Relaxed structures: ZrAgZnC2

Biaxial strain was applied to ZrAgZnC2 in the (001) plane. Positive strain is tensile. The atoms and the rest of the lattice relaxed, so that the only stress is the imposed one.

ZrAgZnC2 (I-4m2), -0.8% biaxial strain in the (001) plane, relaxed in PBE:
{"group": "I-4m2", "cell": {"a": 4.025, "c": 11.699}, "sites": [["Ag", "2b", 0, 0, 0.5], ["C", "4e", 0, 0, 0.3213], ["Zn", "2c", 0, 0.5, 0.25], ["Zr", "2d", 0, 0.5, 0.75]]}

ZrAgZnC2 (I-4m2), -1.6% biaxial strain in the (001) plane, relaxed in PBE:
{"group": "I-4m2", "cell": {"a": 3.992, "c": 11.767}, "sites": [["Ag", "2b", 0, 0, 0.5], ["C", "4e", 0, 0, 0.3224], ["Zn", "2c", 0, 0.5, 0.25], ["Zr", "2d", 0, 0.5, 0.75]]}

ZrAgZnC2 (I-4m2), -2.4% biaxial strain in the (001) plane, relaxed in PBE:
{"group": "I-4m2", "cell": {"a": 3.96, "c": 11.835}, "sites": [["Ag", "2b", 0, 0, 0.5], ["C", "4e", 0, 0, 0.3235], ["Zn", "2c", 0, 0.5, 0.25], ["Zr", "2d", 0, 0.5, 0.75]]}

ZrAgZnC2 (I-4m2), -2.4% biaxial strain in the (001) plane, other dimensions held, relaxed in PBE:
{"group": "I-4m2", "cell": {"a": 3.96, "c": 11.632}, "sites": [["Ag", "2b", 0, 0, 0.5], ["C", "4e", 0, 0, 0.3226], ["Zn", "2c", 0, 0.5, 0.25], ["Zr", "2d", 0, 0.5, 0.75]]}
